Relaxed point defects in Ag2S (P212121)

Each is one defect in a periodic cell, named by the atoms that it adds and removes. Nearby atoms may have rearranged, and its site needn't be the most stable one. Unless it was free, the lattice is the bulk crystal's, which may come from another functional.

One interstitial H atom (Ag32HS16, charge +1), loosely relaxed in r2SCAN:
49
Lattice="10.6477 0 0 5.3238 -6.5642 -6.4847 5.3238 6.5642 -6.4847" pbc="T T T"
Ag 19.365 0.336 -12.064
Ag 14.152 0.386 -12.125
S 11.611 1.199 -11.626
S 9.72 -1.811 -10.945
S 14.866 -1.735 -10.866
Ag 15.429 2.195 -10.033
Ag 9.991 2.306 -9.944
Ag 18.036 0.95 -9.513
Ag 12.724 1.15 -9.437
Ag 10.014 -0.36 -8.74
Ag 15.284 -0.385 -8.645
S 7.102 -1.435 -8.471
S 12.378 -1.381 -8.396
Ag 16.28 -3.374 -8.188
S 14.412 1.896 -7.792
S 14.383 -4.806 -7.734
S 8.951 -4.693 -7.696
S 8.973 1.77 -7.675
Ag 11.402 -3.618 -7.478
Ag 6.221 2.766 -7.505
Ag 11.32 2.942 -7.407
Ag 8.682 -2.364 -6.717
Ag 13.967 4.234 -6.693
Ag 8.669 4.258 -6.692
Ag 13.945 -2.265 -6.633
Ag 5.917 5.354 -6.35
Ag 6.01 -1.189 -6.224
Ag 11.269 -1.036 -6.163
Ag 11.309 5.509 -6.035
H 6.56 -4.311 -5.91
Ag 8.552 0.204 -5.577
Ag 14.267 0.451 -5.56
S 11.756 -5.024 -5.294
S 11.872 1.415 -5.299
S 6.301 1.438 -5.209
S 4.443 -1.865 -4.428
S 9.623 -1.847 -4.433
Ag 12.627 -2.914 -4.075
Ag 9.793 2.264 -4.085
Ag 12.627 3.614 -4.134
Ag 7.14 3.743 -4.12
Ag 7.204 -2.66 -4
Ag 4.691 2.229 -3.444
Ag 7.381 1.084 -2.964
Ag 12.642 1.026 -2.947
Ag 9.994 -0.253 -2.456
Ag 4.605 -0.399 -2.17
S 1.774 -1.422 -2.007
S 6.963 -1.38 -1.808

One interstitial H atom (Ag32HS16, charge -1), relaxed in r2SCAN:
49
Lattice="10.6477 0 0 5.3238 -6.5642 -6.4847 5.3238 6.5642 -6.4847" pbc="T T T"
Ag 19.409 0.341 -12.101
Ag 14.032 0.379 -11.888
S 15.079 -1.895 -11.037
S 9.556 -1.828 -10.938
Ag 15.383 2.149 -9.938
Ag 10.013 2.33 -9.938
Ag 18.039 0.963 -9.554
Ag 12.664 1.176 -9.332
Ag 10.085 -0.313 -8.89
Ag 15.008 -0.523 -8.823
S 12.517 -1.45 -8.614
S 17.371 -1.382 -8.472
S 8.851 1.941 -7.775
S 8.951 -4.769 -7.705
S 14.293 -4.681 -7.676
S 14.426 1.841 -7.633
Ag 6.218 2.79 -7.479
Ag 6.114 -3.651 -7.364
Ag 11.435 -3.602 -7.406
Ag 11.267 2.917 -7.312
Ag 8.877 -2.348 -7.241
H 9.526 -0.711 -7.036
Ag 13.911 4.26 -6.79
Ag 13.849 -2.192 -6.671
Ag 8.682 4.338 -6.703
Ag 11.347 5.67 -6.29
Ag 5.875 -1.064 -6.169
Ag 11.249 -0.957 -6.128
Ag 5.955 5.382 -6.137
Ag 14.012 0.429 -5.463
Ag 8.533 0.045 -5.374
S 11.656 -5.116 -5.281
S 6.368 -5.034 -5.158
S 6.394 1.419 -5.179
S 11.638 1.454 -5.229
Ag 7.673 -2.976 -4.562
S 4.2 -1.857 -4.447
Ag 12.451 3.761 -4.181
Ag 12.382 -2.751 -4.134
S 9.786 -1.823 -4.059
Ag 7.332 3.537 -4.116
Ag 9.945 2.206 -3.492
Ag 4.709 2.243 -3.446
Ag 12.595 1.077 -2.941
Ag 7.28 0.895 -2.842
Ag 4.555 -0.432 -2.304
S 6.871 -1.578 -2.061
Ag 9.926 -0.308 -2.061
S 1.752 -1.348 -1.861

One interstitial H atom (Ag32HS16, atomic moments summing to 0.8 μB), relaxed in r2SCAN:
49
Lattice="10.6477 0 0 5.3238 -6.5642 -6.4847 5.3238 6.5642 -6.4847" pbc="T T T"
Ag 19.381 0.361 -12.035
Ag 13.998 0.374 -11.934
S 15.012 -1.846 -10.98
S 9.575 -1.835 -10.913
Ag 15.357 2.207 -9.961
Ag 9.978 2.351 -9.934
Ag 17.979 0.94 -9.477
Ag 12.662 1.145 -9.381
Ag 10.064 -0.3 -8.87
Ag 15.11 -0.439 -8.774
S 12.468 -1.459 -8.528
S 17.457 -1.459 -8.45
S 8.965 -4.775 -7.696
S 14.297 -4.744 -7.703
S 14.365 1.836 -7.664
S 8.863 1.912 -7.736
Ag 11.434 -3.686 -7.447
Ag 6.127 2.856 -7.437
Ag 6.053 -3.657 -7.34
Ag 11.293 2.906 -7.33
Ag 8.839 -2.337 -7.09
H 9.553 -0.66 -7.065
Ag 13.947 -2.291 -6.678
Ag 8.664 4.332 -6.704
Ag 13.937 4.282 -6.74
Ag 5.92 -1.036 -6.155
Ag 11.326 -1.038 -6.184
Ag 11.328 5.622 -6.237
Ag 5.956 5.464 -6.126
Ag 8.665 0.292 -5.575
Ag 13.993 0.389 -5.505
S 6.309 -5.075 -5.16
S 11.679 -5.11 -5.248
S 6.369 1.441 -5.19
S 11.639 1.457 -5.232
Ag 7.54 -2.952 -4.482
S 4.235 -1.816 -4.421
S 9.731 -1.808 -4.28
Ag 12.483 3.707 -4.177
Ag 12.463 -2.837 -4.11
Ag 7.306 3.58 -4.107
Ag 9.953 2.206 -3.497
Ag 4.67 2.253 -3.474
Ag 7.301 0.896 -2.914
Ag 12.608 1.044 -2.938
Ag 4.64 -0.388 -2.271
Ag 9.922 -0.388 -2.17
S 6.936 -1.572 -2.022
S 1.69 -1.388 -1.886
